Relaxed crystal structures

Ga2O3 (R-3c), relaxed in B3LYP:
{"group": "R-3c", "cell": {"a": 5.024, "c": 13.571}, "sites": [["Ga", "12c", 0, 0, 0.1441], ["O", "18e", 0.304, 0, 0.25]]}

Ga32O47Se (C2), relaxed in B3LYP:
{"group": "C2", "cell": {"a": 17.547, "b": 10.123, "c": 10.912, "beta": 123.18}, "sites": [["Ga", "4c", 0.0523, 0, 0.9098], ["Ga", "4c", 0.0533, 0.2474, 0.1572], ["Ga", "4c", 0.0542, 0.0015, 0.4105], ["Ga", "4c", 0.0537, 0.2459, 0.6613], ["Ga", "4c", 0.0551, 0.502, 0.9137], ["Ga", "4c", 0.0551, 0.7511, 0.1564], ["Ga", "4c", 0.0553, 0.7544, 0.681], ["Ga", "4c", 0.0664, 0.477, 0.4011], ["Ga", "4c", 0.1949, 0.75, 0.5883], ["Ga", "4c", 0.1961, 0.4987, 0.8403], ["Ga", "4c", 0.1971, 0.0001, 0.34], ["Ga", "4c", 0.1973, 0.2492, 0.0905], ["Ga", "4c", 0.1983, 0.0009, 0.8453], ["Ga", "4c", 0.1989, 0.7512, 0.0922], ["Ga", "4c", 0.1997, 0.2476, 0.5929], ["Ga", "4c", 0.2037, 0.4997, 0.3412], ["O", "2a", 0, 0.0989, 0], ["O", "2a", 0, 0.5957, 0], ["O", "2b", 0, 0.0962, 0.5], ["O", "4c", 0.001, 0.1505, 0.2496], ["O", "4c", 0.0012, 0.6535, 0.7651], ["O", "4c", 0.0758, 0.326, 0.0002], ["O", "4c", 0.076, 0.9249, 0.2455], ["O", "4c", 0.0766, 0.4173, 0.7575], ["O", "4c", 0.0768, 0.9265, 0.7543], ["O", "4c", 0.0777, 0.3143, 0.4974], ["O", "4c", 0.078, 0.8272, 0.0042], ["O", "4c", 0.0776, 0.8311, 0.4932], ["O", "4c", 0.081, 0.4216, 0.249], ["O", "4c", 0.1731, 0.0755, 1], ["O", "4c", 0.1742, 0.0754, 0.5017], ["O", "4c", 0.1741, 0.1726, 0.7522], ["O", "4c", 0.1746, 0.1739, 0.2507], ["O", "4c", 0.1754, 0.5769, 0.0017], ["O", "4c", 0.1761, 0.6733, 0.2496], ["O", "4c", 0.1776, 0.6765, 0.7587], ["O", "4c", 0.1791, 0.575, 0.4996], ["O", "4c", 0.2477, 0.4023, 0.7475], ["O", "4c", 0.2493, 0.8467, 0.4993], ["O", "4c", 0.2486, 0.9018, 0.7518], ["O", "4c", 0.2498, 0.3489, 0.999], ["Se", "2b", 0, 0.5896, 0.5]]}

LuGa31O48 (R3), relaxed in B3LYP:
{"group": "R3", "cell": {"a": 10.094, "c": 27.247}, "sites": [["Lu", "3a", 0, 0, 0], ["Ga", "3a", 0, 0, 0.1104], ["Ga", "3a", 0, 0, 0.2539], ["Ga", "3a", 0, 0, 0.3598], ["Ga", "3a", 0, 0, 0.5038], ["Ga", "3a", 0, 0, 0.6101], ["Ga", "3a", 0, 0, 0.7544], ["Ga", "3a", 0, 0, 0.8596], ["Ga", "9b", 0.0008, 0.4995, 0.0036], ["Ga", "9b", 0.0006, 0.5008, 0.1098], ["Ga", "9b", 0.0013, 0.5042, 0.2532], ["Ga", "9b", 0.0073, 0.5047, 0.3602], ["Ga", "9b", 0.1645, 0.3342, 0.1926], ["Ga", "9b", 0.1648, 0.8312, 0.8366], ["Ga", "9b", 0.1661, 0.3341, 0.0873], ["Ga", "9b", 0.1689, 0.34, 0.9418], ["O", "9b", 0.0015, 0.1526, 0.5568], ["O", "9b", 0.0008, 0.652, 0.057], ["O", "9b", 0.0023, 0.8509, 0.3065], ["O", "9b", 0.011, 0.8349, 0.6409], ["O", "9b", 0.0142, 0.18, 0.8908], ["O", "9b", 0.0138, 0.3344, 0.1411], ["O", "9b", 0.015, 0.1814, 0.3901], ["O", "9b", 0.0153, 0.6784, 0.8882], ["O", "9b", 0.0157, 0.3346, 0.6405], ["O", "9b", 0.016, 0.8346, 0.1399], ["O", "9b", 0.1478, 0.6821, 0.6374], ["O", "9b", 0.1521, 0.1519, 0.8069], ["O", "9b", 0.1601, 0.0041, 0.0586], ["O", "9b", 0.1674, 0.4854, 0.8901], ["O", "9b", 0.1683, 0.4856, 0.3908], ["O", "9b", 0.1681, 0.6822, 0.1397]]}

Ga32O47Te (C2), relaxed in B3LYP:
{"group": "C2", "cell": {"a": 17.687, "b": 10.127, "c": 10.928, "beta": 122.56}, "sites": [["Ga", "4c", 0.0515, 0, 0.9074], ["Ga", "4c", 0.0526, 0.2465, 0.157], ["Ga", "4c", 0.055, 0.2429, 0.6629], ["Ga", "4c", 0.0549, 0.5015, 0.911], ["Ga", "4c", 0.055, 0.7509, 0.1546], ["Ga", "4c", 0.0569, 0.995, 0.4163], ["Ga", "4c", 0.0721, 0.7498, 0.712], ["Ga", "4c", 0.0761, 0.4682, 0.4143], ["Ga", "4c", 0.1942, 0.2471, 0.0864], ["Ga", "4c", 0.1957, 0.9985, 0.3398], ["Ga", "4c", 0.1975, 0.7492, 0.0929], ["Ga", "4c", 0.1991, 0.0006, 0.8458], ["Ga", "4c", 0.1988, 0.4922, 0.8448], ["Ga", "4c", 0.2003, 0.2433, 0.5962], ["Ga", "4c", 0.2001, 0.751, 0.5905], ["Ga", "4c", 0.2033, 0.4992, 0.3397], ["O", "2a", 0, 0.0979, 0], ["O", "2a", 0, 0.5924, 0], ["O", "2b", 0, 0.0914, 0.5], ["O", "4c", 0.0014, 0.1494, 0.251], ["O", "4c", 0.0066, 0.6567, 0.7769], ["O", "4c", 0.0745, 0.3248, 0.9985], ["O", "4c", 0.0758, 0.9237, 0.2471], ["O", "4c", 0.0783, 0.9254, 0.7566], ["O", "4c", 0.079, 0.3079, 0.5019], ["O", "4c", 0.0787, 0.8282, 0.0071], ["O", "4c", 0.0802, 0.4144, 0.76], ["O", "4c", 0.0814, 0.421, 0.2529], ["O", "4c", 0.0889, 0.8323, 0.5068], ["O", "4c", 0.1705, 0.0742, 0.9953], ["O", "4c", 0.1728, 0.173, 0.2498], ["O", "4c", 0.1752, 0.0729, 0.5039], ["O", "4c", 0.1749, 0.1705, 0.7518], ["O", "4c", 0.175, 0.6721, 0.249], ["O", "4c", 0.176, 0.5752, 0.0031], ["O", "4c", 0.183, 0.5741, 0.5035], ["O", "4c", 0.1848, 0.671, 0.77], ["O", "4c", 0.2471, 0.4005, 0.242], ["O", "4c", 0.2476, 0.3454, 0.5007], ["O", "4c", 0.2493, 0.3999, 0.7486], ["O", "4c", 0.2489, 0.8464, 0.0006], ["Te", "2b", 0, 0.6023, 0.5]]}

InGa31O48 (R3), relaxed in B3LYP:
{"group": "R3", "cell": {"a": 10.083, "c": 27.218}, "sites": [["In", "3a", 0, 0, 0], ["Ga", "3a", 0, 0, 0.1091], ["Ga", "3a", 0, 0, 0.2526], ["Ga", "3a", 0, 0, 0.3585], ["Ga", "3a", 0, 0, 0.5025], ["Ga", "3a", 0, 0, 0.6087], ["Ga", "3a", 0, 0, 0.7531], ["Ga", "3a", 0, 0, 0.8586], ["Ga", "9b", 0.0003, 0.5005, 0.1086], ["Ga", "9b", 0.0007, 0.4997, 0.0024], ["Ga", "9b", 0.0008, 0.5027, 0.252], ["Ga", "9b", 0.0057, 0.5036, 0.3588], ["Ga", "9b", 0.1652, 0.3339, 0.1915], ["Ga", "9b", 0.1653, 0.8319, 0.8355], ["Ga", "9b", 0.1666, 0.3343, 0.086], ["Ga", "9b", 0.168, 0.3383, 0.9409], ["O", "9b", 0.0011, 0.1524, 0.5555], ["O", "9b", 0.0006, 0.6519, 0.0557], ["O", "9b", 0.0015, 0.85, 0.3053], ["O", "9b", 0.012, 0.8344, 0.6393], ["O", "9b", 0.014, 0.3341, 0.1396], ["O", "9b", 0.015, 0.1813, 0.3888], ["O", "9b", 0.0146, 0.1807, 0.8893], ["O", "9b", 0.0152, 0.334, 0.6391], ["O", "9b", 0.015, 0.6792, 0.8875], ["O", "9b", 0.0157, 0.8342, 0.1388], ["O", "9b", 0.1521, 0.1519, 0.8056], ["O", "9b", 0.1523, 0.6823, 0.6368], ["O", "9b", 0.159, 0.0036, 0.0572], ["O", "9b", 0.1672, 0.4854, 0.8888], ["O", "9b", 0.1681, 0.4856, 0.3894], ["O", "9b", 0.1677, 0.6819, 0.1385]]}

ScGa31O48 (R3), relaxed in B3LYP:
{"group": "R3", "cell": {"a": 10.069, "c": 27.205}, "sites": [["Sc", "3a", 0, 0, 0], ["Ga", "3a", 0, 0, 0.1074], ["Ga", "3a", 0, 0, 0.2508], ["Ga", "3a", 0, 0, 0.3567], ["Ga", "3a", 0, 0, 0.5008], ["Ga", "3a", 0, 0, 0.6068], ["Ga", "3a", 0, 0, 0.7511], ["Ga", "3a", 0, 0, 0.8567], ["Ga", "9b", 0.0005, 0.5, 0.0007], ["Ga", "9b", 0.0003, 0.5004, 0.1067], ["Ga", "9b", 0.0001, 0.5009, 0.5005], ["Ga", "9b", 0.0003, 0.5021, 0.2505], ["Ga", "9b", 0.0039, 0.5021, 0.3569], ["Ga", "9b", 0.1664, 0.3339, 0.0843], ["Ga", "9b", 0.1656, 0.3338, 0.1899], ["Ga", "9b", 0.1677, 0.3366, 0.9393], ["O", "9b", 0.0004, 0.6524, 0.0537], ["O", "9b", 0.0009, 0.1524, 0.5537], ["O", "9b", 0.0009, 0.8492, 0.3036], ["O", "9b", 0.0131, 0.8341, 0.6374], ["O", "9b", 0.0145, 0.1811, 0.8871], ["O", "9b", 0.0144, 0.334, 0.1376], ["O", "9b", 0.015, 0.1814, 0.3871], ["O", "9b", 0.015, 0.3338, 0.6372], ["O", "9b", 0.015, 0.6798, 0.886], ["O", "9b", 0.0152, 0.8339, 0.137], ["O", "9b", 0.1521, 0.152, 0.8037], ["O", "9b", 0.1564, 0.0019, 0.0547], ["O", "9b", 0.1584, 0.6819, 0.6353], ["O", "9b", 0.167, 0.4854, 0.8871], ["O", "9b", 0.1674, 0.6818, 0.1368], ["O", "9b", 0.1677, 0.4854, 0.3874]]}

Ga31O45(BO3) (R3), relaxed in B3LYP:
{"group": "R3", "cell": {"a": 10.011, "c": 27.292}, "sites": [["Ga", "3a", 0, 0, 0], ["Ga", "3a", 0, 0, 0.105], ["Ga", "3a", 0, 0, 0.247], ["Ga", "3a", 0, 0, 0.3537], ["Ga", "3a", 0, 0, 0.4975], ["Ga", "3a", 0, 0, 0.603], ["Ga", "3a", 0, 0, 0.7538], ["Ga", "9b", 0.0012, 0.4975, 0.3544], ["Ga", "9b", 0.0014, 0.5001, 0.7479], ["Ga", "9b", 0.0016, 0.5047, 0.8531], ["Ga", "9b", 0.0033, 0.5024, 0.1024], ["Ga", "9b", 0.0117, 0.4984, 0.496], ["Ga", "9b", 0.1652, 0.3396, 0.9386], ["Ga", "9b", 0.165, 0.8275, 0.331], ["Ga", "9b", 0.1663, 0.3366, 0.5817], ["B", "3a", 0, 0, 0.8838], ["O", "9b", 0.0001, 0.3503, 0.5503], ["O", "9b", 0.0014, 0.6582, 0.8024], ["O", "9b", 0.0033, 0.8472, 0.5503], ["O", "9b", 0.005, 0.8622, 0.8852], ["O", "9b", 0.0065, 0.1536, 0.3006], ["O", "9b", 0.0057, 0.3504, 0.0486], ["O", "9b", 0.0127, 0.8316, 0.3841], ["O", "9b", 0.0141, 0.1818, 0.6327], ["O", "9b", 0.0172, 0.1828, 0.1345], ["O", "9b", 0.0182, 0.6798, 0.6319], ["O", "9b", 0.1533, 0.151, 0.0514], ["O", "9b", 0.1613, 0.0012, 0.7946], ["O", "9b", 0.1645, 0.4858, 0.6351], ["O", "9b", 0.1655, 0.6812, 0.3817], ["O", "9b", 0.1656, 0.687, 0.8845], ["O", "9b", 0.1693, 0.4848, 0.1337]]}

Ga31AlO48 (R3), relaxed in B3LYP:
{"group": "R3", "cell": {"a": 10.033, "c": 27.111}, "sites": [["Ga", "3a", 0, 0, 0], ["Ga", "3a", 0, 0, 0.1059], ["Ga", "3a", 0, 0, 0.2494], ["Ga", "3a", 0, 0, 0.5], ["Ga", "3a", 0, 0, 0.6061], ["Ga", "3a", 0, 0, 0.7501], ["Ga", "3a", 0, 0, 0.8559], ["Ga", "9b", 0.0005, 0.4994, 0.1057], ["Ga", "9b", 0.0001, 0.5, 0.25], ["Ga", "9b", 0.0001, 0.5001, 0.3559], ["Ga", "9b", 0.002, 0.5009, 0.0002], ["Ga", "9b", 0.1661, 0.3335, 0.1889], ["Ga", "9b", 0.1661, 0.8327, 0.8331], ["Ga", "9b", 0.167, 0.3342, 0.9394], ["Ga", "9b", 0.1671, 0.8308, 0.0826], ["Al", "3a", 0, 0, 0.3535], ["O", "9b", 0.0002, 0.1522, 0.8029], ["O", "9b", 0.0001, 0.6523, 0.303], ["O", "9b", 0.0006, 0.8478, 0.0529], ["O", "9b", 0.0143, 0.1812, 0.1363], ["O", "9b", 0.0141, 0.1814, 0.6364], ["O", "9b", 0.0141, 0.8397, 0.3853], ["O", "9b", 0.0147, 0.3335, 0.3864], ["O", "9b", 0.0154, 0.3338, 0.8867], ["O", "9b", 0.0155, 0.6811, 0.1358], ["O", "9b", 0.0145, 0.833, 0.8861], ["O", "9b", 0.1498, 0.0017, 0.304], ["O", "9b", 0.1521, 0.152, 0.553], ["O", "9b", 0.1664, 0.4853, 0.6363], ["O", "9b", 0.1662, 0.6808, 0.8863], ["O", "9b", 0.1663, 0.6821, 0.3864], ["O", "9b", 0.1665, 0.4852, 0.1364]]}

Ga32O47S (C2), relaxed in B3LYP:
{"group": "C2", "cell": {"a": 17.51, "b": 10.103, "c": 10.868, "beta": 123.06}, "sites": [["Ga", "4c", 0.0533, 0, 0.1577], ["Ga", "4c", 0.0525, 0.752, 0.9096], ["Ga", "4c", 0.0534, 0.9991, 0.6604], ["Ga", "4c", 0.0544, 0.5059, 0.6737], ["Ga", "4c", 0.0539, 0.7533, 0.4101], ["Ga", "4c", 0.0551, 0.2537, 0.9135], ["Ga", "4c", 0.0545, 0.5028, 0.1572], ["Ga", "4c", 0.0626, 0.2347, 0.4001], ["Ga", "4c", 0.1953, 0.5017, 0.5891], ["Ga", "4c", 0.1961, 0.2513, 0.84], ["Ga", "4c", 0.1974, 0.0015, 0.0908], ["Ga", "4c", 0.1971, 0.7521, 0.3405], ["Ga", "4c", 0.1985, 0.5032, 0.0921], ["Ga", "4c", 0.1979, 0.7529, 0.8443], ["Ga", "4c", 0.1989, 0.0005, 0.5921], ["Ga", "4c", 0.2024, 0.2518, 0.3413], ["O", "2a", 0, 0.3485, 0], ["O", "2a", 0, 0.8507, 0], ["O", "2b", 0, 0.8489, 0.5], ["O", "4c", 0.0006, 0.4048, 0.7609], ["O", "4c", 0.0007, 0.903, 0.2496], ["O", "4c", 0.0759, 0.0781, 0.0003], ["O", "4c", 0.0763, 0.1709, 0.7562], ["O", "4c", 0.076, 0.6767, 0.2471], ["O", "4c", 0.0772, 0.0694, 0.4975], ["O", "4c", 0.0774, 0.579, 0.0031], ["O", "4c", 0.0771, 0.5822, 0.4962], ["O", "4c", 0.0765, 0.6779, 0.7531], ["O", "4c", 0.08, 0.1744, 0.2493], ["O", "4c", 0.1734, 0.8277, 0.0001], ["O", "4c", 0.1741, 0.8276, 0.5013], ["O", "4c", 0.174, 0.9252, 0.7515], ["O", "4c", 0.1745, 0.9259, 0.2506], ["O", "4c", 0.1752, 0.329, 0.0013], ["O", "4c", 0.1756, 0.4257, 0.2497], ["O", "4c", 0.1766, 0.4282, 0.7562], ["O", "4c", 0.1778, 0.3272, 0.4993], ["O", "4c", 0.2482, 0.1544, 0.748], ["O", "4c", 0.2492, 0.599, 0.4995], ["O", "4c", 0.2489, 0.654, 0.7515], ["O", "4c", 0.2498, 0.1009, 0.9991], ["S", "2b", 0, 0.3426, 0.5]]}
